Relaxed structures: Imma Zn2SnO4(010) [spinel (110)] on Pn-3m Cu2O(110)

1 cell of Zn2SnO4(010) on 2 of Cu2O(110), with [100] along [1-10]; the film is strained by +0.2% and −2.1% in the plane and +1.0% along its normal. The learned potential PET-MAD placed the film on the substrate, for up to three pairs of terminations. DFT then relaxed up to 6 Å on each side of the interface, with the rest of the substrate held and the rest of the film rigid, and the same atoms of each slab alone.

The strained slab of Imma Zn2SnO4(010) [spinel (110)] alone (64 O, 16 Sn and 32 Zn atoms), relaxed in r2SCAN+rVV10:
112
Lattice="0 5.996 0 -8.4796 0 0 0 0 38.4" pbc="T T F"
O -2.472 0.415 7.382
O -2.583 3.413 7.382
O -6.296 0.415 7.451
O -7.239 3.412 7.451
Sn -4.356 0.414 7.619
Sn -0.699 3.412 7.619
Zn -6.767 1.913 8.851
Zn -6.767 4.911 8.851
O -4.617 1.829 9.107
O -0.438 1.998 9.107
O -0.438 4.827 9.107
O -4.617 4.996 9.107
Zn -1.616 0.414 9.152
Zn -3.439 3.412 9.152
O -6.723 0.415 10.427
O -6.811 3.412 10.427
Sn -4.725 0.415 10.662
Sn -0.33 3.412 10.662
O -2.685 0.415 10.784
O -2.369 3.413 10.784
Zn -7.675 0.415 12.177
O -4.676 1.806 12.211
Zn -2.527 1.914 12.202
O -0.378 2.022 12.212
Zn -5.859 3.413 12.177
O -0.377 4.803 12.211
Zn -2.527 4.912 12.202
O -4.677 5.02 12.211
O -2.622 0.414 13.66
O -2.433 3.415 13.66
Sn -4.647 0.415 13.773
Sn -0.408 3.413 13.774
O -6.672 0.417 13.887
O -6.862 3.413 13.887
Zn -1.603 0.421 15.348
O -4.646 1.804 15.348
Zn -6.767 1.915 15.348
O -0.408 2.023 15.348
Zn -3.452 3.407 15.348
O -0.406 4.8 15.347
Zn -6.768 4.913 15.347
O -4.649 5.024 15.348
O -6.673 0.417 16.808
O -6.861 3.412 16.809
Sn -4.648 0.415 16.923
Sn -0.407 3.413 16.922
O -2.622 0.415 17.035
O -2.433 3.415 17.035
Zn -7.692 0.409 18.496
O -4.646 1.802 18.496
Zn -2.528 1.915 18.496
O -0.409 2.026 18.496
Zn -5.843 3.419 18.496
O -0.407 4.802 18.496
Zn -2.527 4.913 18.497
O -4.648 5.021 18.497
O -2.622 0.414 19.957
O -2.433 3.415 19.957
Sn -4.647 0.415 20.07
Sn -0.408 3.413 20.071
O -6.672 0.417 20.184
O -6.862 3.413 20.184
Zn -1.603 0.421 21.645
O -4.646 1.804 21.645
Zn -6.767 1.915 21.645
O -0.408 2.023 21.645
Zn -3.452 3.407 21.645
O -0.406 4.8 21.644
Zn -6.768 4.913 21.644
O -4.649 5.024 21.645
O -6.673 0.417 23.105
O -6.861 3.412 23.106
Sn -4.648 0.415 23.22
Sn -0.407 3.413 23.219
O -2.622 0.415 23.332
O -2.433 3.415 23.332
Zn -7.692 0.409 24.793
O -4.646 1.802 24.793
Zn -2.528 1.915 24.793
O -0.409 2.026 24.793
Zn -5.843 3.419 24.793
O -0.407 4.802 24.793
Zn -2.527 4.913 24.794
O -4.648 5.021 24.794
O -2.622 0.414 26.254
O -2.433 3.415 26.254
Sn -4.647 0.415 26.367
Sn -0.408 3.413 26.368
O -6.677 0.415 26.454
O -6.857 3.413 26.455
Zn -1.537 0.413 27.861
O -4.689 1.794 27.941
Zn -6.766 1.914 27.888
O -0.366 2.032 27.94
Zn -3.517 3.413 27.862
O -0.365 4.792 27.941
Zn -6.767 4.912 27.888
O -4.69 5.03 27.94
O -6.691 0.414 29.392
O -6.843 3.411 29.391
O -2.627 0.413 29.475
O -2.428 3.411 29.476
Sn -4.677 0.414 29.598
Sn -0.378 3.411 29.596
Zn -8.149 0.412 30.592
Zn -5.388 3.412 30.591
Zn -2.528 1.913 30.806
Zn -2.528 4.912 30.807
O -4.439 1.852 31.021
O -0.616 1.973 31.02
O -0.617 4.847 31.021
O -4.439 4.972 31.021

The interface (64 Cu, 96 O, 16 Sn and 32 Zn atoms), relaxed in r2SCAN+rVV10:
208
Lattice="0 5.996 0 -8.4796 0 0 0 0 60.48" pbc="T T F"
Cu -6.662 3.002 6.514
Cu -2.422 3.002 6.514
O -6.235 0.005 7.197
O -1.995 0.005 7.197
O -8.43 3.002 7.167
O -4.191 3.002 7.167
Cu -5.117 1.411 7.325
Cu -0.877 1.411 7.325
Cu -5.115 4.595 7.329
Cu -0.875 4.595 7.329
Cu -7.337 0.005 8.643
Cu -3.097 0.005 8.643
Cu -7.556 2.997 8.83
Cu -3.316 2.997 8.83
O -8.429 0.005 10.143
O -4.189 0.005 10.143
Cu -5.24 1.518 10.186
Cu -1 1.518 10.186
O -6.327 3.004 10.21
O -2.087 3.004 10.21
Cu -5.236 4.486 10.181
Cu -0.996 4.486 10.181
Cu -7.42 0 11.665
Cu -3.18 0 11.665
Cu -7.42 2.998 11.665
Cu -3.18 2.998 11.665
O -6.36 0 13.164
O -2.12 0 13.164
Cu -5.3 1.499 13.164
Cu -1.06 1.499 13.164
O -4.24 2.998 13.164
O 0 2.998 13.164
Cu -5.3 4.497 13.164
Cu -1.06 4.497 13.164
Cu -7.42 0 14.663
Cu -3.18 0 14.663
Cu -7.42 2.998 14.663
Cu -3.18 2.998 14.663
O -4.24 0 16.162
O 0 0 16.162
Cu -5.3 1.499 16.162
Cu -1.06 1.499 16.162
O -6.36 2.998 16.162
O -2.12 2.998 16.162
Cu -5.3 4.497 16.162
Cu -1.06 4.497 16.162
Cu -7.42 0 17.661
Cu -3.18 0 17.661
Cu -7.42 2.998 17.661
Cu -3.18 2.998 17.661
O -6.36 0 19.16
O -2.12 0 19.16
Cu -5.3 1.499 19.16
Cu -1.06 1.499 19.16
O -4.24 2.998 19.16
O 0 2.998 19.16
Cu -5.3 4.497 19.16
Cu -1.06 4.497 19.16
Cu -7.42 0 20.659
Cu -3.18 0 20.659
Cu -7.42 2.998 20.659
Cu -3.18 2.998 20.659
O -4.24 0 22.158
O 0 0 22.158
Cu -5.3 1.499 22.158
Cu -1.06 1.499 22.158
O -6.36 2.998 22.158
O -2.12 2.998 22.158
Cu -5.3 4.497 22.158
Cu -1.06 4.497 22.158
Cu -7.42 0 23.657
Cu -3.18 0 23.657
Cu -7.42 2.998 23.657
Cu -3.18 2.998 23.657
O -2.001 0.084 25.044
Cu -5.191 1.432 25.087
Cu -0.966 1.603 25.085
Cu -5.207 4.41 25.06
Cu -0.963 4.561 25.095
O -6.263 5.926 25.061
O -4.122 2.923 25.239
O -8.365 3.083 25.248
Cu -7.595 0.108 26.343
Cu -3.239 5.902 26.388
Cu -7.44 2.9 26.85
Cu -3.216 2.961 26.864
O -0.372 0.172 27.703
O -4.478 5.619 27.686
Cu -5.597 1.051 27.817
Cu -5.383 4.074 27.974
Cu -1.443 4.708 28.035
Cu -1.304 1.666 28.19
O -6.403 2.608 28.36
O -2.335 3.167 28.5
Cu -7.389 5.189 28.604
Cu -3.138 0.244 29.063
O -4.17 1.635 30.289
Zn -6.248 1.746 30.329
O -8.242 1.805 30.356
Zn -3.062 3.23 30.411
O -8.169 4.757 30.351
O -4.09 4.871 30.409
Zn -0.877 0.286 30.569
Zn -6.059 4.732 30.55
O -6.106 0.294 31.794
Sn -8.339 3.249 31.752
O -6.274 3.221 31.763
Sn -4.072 0.329 31.86
O -1.869 3.29 31.948
O -2.059 0.301 32.06
O -4.068 1.696 33.448
O -8.329 1.912 33.423
O -8.323 4.648 33.383
Zn -1.966 4.769 33.445
O -4.085 4.913 33.441
Zn -7.184 0.288 33.455
Zn -1.948 1.803 33.473
Zn -5.245 3.295 33.459
O -2.061 0.289 34.899
O -1.86 3.298 34.89
Sn -4.087 0.294 34.999
Sn -8.309 3.298 34.977
O -6.113 0.3 35.111
O -6.291 3.298 35.114
Zn -1.038 0.304 36.563
O -4.082 1.687 36.563
Zn -6.202 1.798 36.564
O -8.324 1.906 36.564
Zn -2.887 3.29 36.563
O -8.321 4.683 36.563
Zn -6.203 4.796 36.563
O -4.084 4.907 36.563
O -6.108 0.3 38.024
O -6.297 3.295 38.024
Sn -4.083 0.298 38.138
Sn -8.322 3.296 38.138
O -2.057 0.298 38.251
O -1.868 3.298 38.251
Zn -7.127 0.292 39.712
O -4.081 1.685 39.711
Zn -1.964 1.798 39.711
O -8.324 1.909 39.712
Zn -5.278 3.302 39.712
O -8.322 4.685 39.712
Zn -1.963 4.796 39.712
O -4.084 4.904 39.712
O -2.057 0.297 41.173
O -1.868 3.298 41.172
Sn -4.082 0.298 41.286
Sn -8.323 3.296 41.287
O -6.108 0.3 41.399
O -6.297 3.296 41.4
Zn -1.038 0.304 42.861
O -4.082 1.687 42.86
Zn -6.202 1.798 42.861
O -8.324 1.906 42.861
Zn -2.887 3.29 42.86
O -8.321 4.683 42.86
Zn -6.203 4.796 42.86
O -4.084 4.907 42.86
O -6.108 0.3 44.321
O -6.297 3.295 44.321
Sn -4.083 0.298 44.435
Sn -8.322 3.296 44.434
O -2.057 0.298 44.548
O -1.868 3.298 44.548
Zn -7.127 0.292 46.009
O -4.081 1.685 46.008
Zn -1.964 1.798 46.008
O -8.324 1.909 46.009
Zn -5.278 3.302 46.009
O -8.322 4.685 46.009
Zn -1.963 4.796 46.009
O -4.084 4.904 46.009
O -2.057 0.297 47.47
O -1.868 3.298 47.469
Sn -4.082 0.298 47.583
Sn -8.323 3.296 47.584
O -6.108 0.3 47.696
O -6.297 3.296 47.697
O -4.055 1.689 49.144
O -8.35 1.904 49.144
O -8.35 4.687 49.144
O -4.057 4.902 49.144
Zn -1.059 0.297 49.182
Zn -6.202 1.798 49.156
Zn -2.866 3.296 49.182
Zn -6.203 4.795 49.155
O -6.052 0.297 50.576
O -6.353 3.294 50.578
Sn -4.012 0.297 50.698
Sn -8.393 3.295 50.697
O -2.01 0.297 50.925
O -1.916 3.296 50.924
Zn -7.109 0.297 52.22
O -4.107 1.72 52.25
Zn -5.295 3.294 52.223
O -8.298 4.717 52.25
O -4.107 4.869 52.249
O -8.299 1.871 52.251
Zn -1.963 1.797 52.495
Zn -1.962 4.796 52.497
Sn -4.364 0.295 53.739
Sn -8.043 3.293 53.74
O -2.423 0.296 53.888
O -1.504 3.296 53.89
O -6.248 0.3 53.978
O -6.159 3.297 53.98

The strained slab of Imma Zn2SnO4(010) [spinel (110)] alone (64 O, 16 Sn and 32 Zn atoms), relaxed in r2SCAN+rVV10:
112
Lattice="0 5.996 0 -8.4796 0 0 0 0 38.4" pbc="T T F"
O -4.312 1.732 7.381
O -8.128 1.857 7.382
O -8.128 4.73 7.381
O -4.312 4.855 7.382
Zn -6.22 1.795 7.605
Zn -6.22 4.793 7.605
Zn -0.593 0.296 7.815
Zn -3.367 3.293 7.814
Sn -4.071 0.296 8.8
Sn -8.369 3.294 8.8
O -6.12 0.296 8.934
O -6.32 3.294 8.935
O -2.061 0.296 9.006
O -1.899 3.294 9.006
O -4.06 1.675 10.454
Zn -1.98 1.796 10.511
O -8.379 1.915 10.455
O -8.38 4.673 10.454
Zn -1.98 4.793 10.512
O -4.06 4.913 10.455
Zn -7.209 0.296 10.552
Zn -5.23 3.294 10.552
O -2.074 0.297 11.939
O -1.886 3.295 11.939
Sn -4.102 0.297 12.024
Sn -8.338 3.295 12.024
O -6.122 0.298 12.168
O -6.318 3.295 12.168
Zn -1.055 0.303 13.608
O -4.099 1.686 13.607
Zn -6.22 1.798 13.608
O -8.341 1.905 13.608
Zn -2.904 3.289 13.608
O -8.338 4.682 13.607
Zn -6.22 4.795 13.607
O -4.101 4.906 13.607
O -6.125 0.299 15.068
O -6.314 3.294 15.069
Sn -4.1 0.297 15.182
Sn -8.339 3.295 15.182
O -2.074 0.297 15.295
O -1.885 3.297 15.295
Zn -7.144 0.291 16.756
O -4.098 1.684 16.756
Zn -1.981 1.797 16.755
O -8.341 1.908 16.756
Zn -5.295 3.301 16.756
O -8.339 4.684 16.756
Zn -1.98 4.795 16.757
O -4.101 4.903 16.756
O -2.074 0.296 18.217
O -1.885 3.297 18.216
Sn -4.1 0.297 18.33
Sn -8.34 3.295 18.331
O -6.125 0.299 18.444
O -6.314 3.295 18.444
Zn -1.055 0.303 19.905
O -4.099 1.686 19.904
Zn -6.22 1.798 19.905
O -8.341 1.905 19.905
Zn -2.904 3.289 19.905
O -8.338 4.682 19.904
Zn -6.22 4.795 19.904
O -4.101 4.906 19.904
O -6.125 0.299 21.365
O -6.314 3.294 21.366
Sn -4.1 0.297 21.479
Sn -8.339 3.295 21.479
O -2.074 0.297 21.592
O -1.885 3.297 21.592
Zn -7.144 0.291 23.053
O -4.098 1.684 23.053
Zn -1.981 1.797 23.052
O -8.341 1.908 23.053
Zn -5.295 3.301 23.053
O -8.339 4.684 23.053
Zn -1.98 4.795 23.054
O -4.101 4.903 23.053
O -2.074 0.296 24.514
O -1.885 3.297 24.514
Sn -4.1 0.297 24.627
Sn -8.34 3.295 24.628
O -6.125 0.299 24.741
O -6.314 3.295 24.741
Zn -1.076 0.296 26.227
O -4.072 1.688 26.188
Zn -6.219 1.797 26.2
O -8.367 1.903 26.188
Zn -2.883 3.295 26.227
O -8.367 4.686 26.188
Zn -6.22 4.794 26.2
O -4.074 4.901 26.188
O -6.069 0.296 27.62
O -6.37 3.293 27.622
Sn -4.029 0.296 27.743
Sn -8.41 3.294 27.741
O -2.027 0.296 27.969
O -1.933 3.295 27.968
Zn -7.126 0.296 29.265
O -4.124 1.719 29.294
O -8.316 1.871 29.295
Zn -5.312 3.293 29.267
O -8.315 4.716 29.294
O -4.124 4.868 29.294
Zn -1.98 1.796 29.54
Zn -1.979 4.795 29.542
Sn -4.381 0.294 30.783
Sn -8.06 3.292 30.784
O -2.44 0.295 30.932
O -1.521 3.295 30.934
O -6.265 0.299 31.022
O -6.176 3.296 31.024
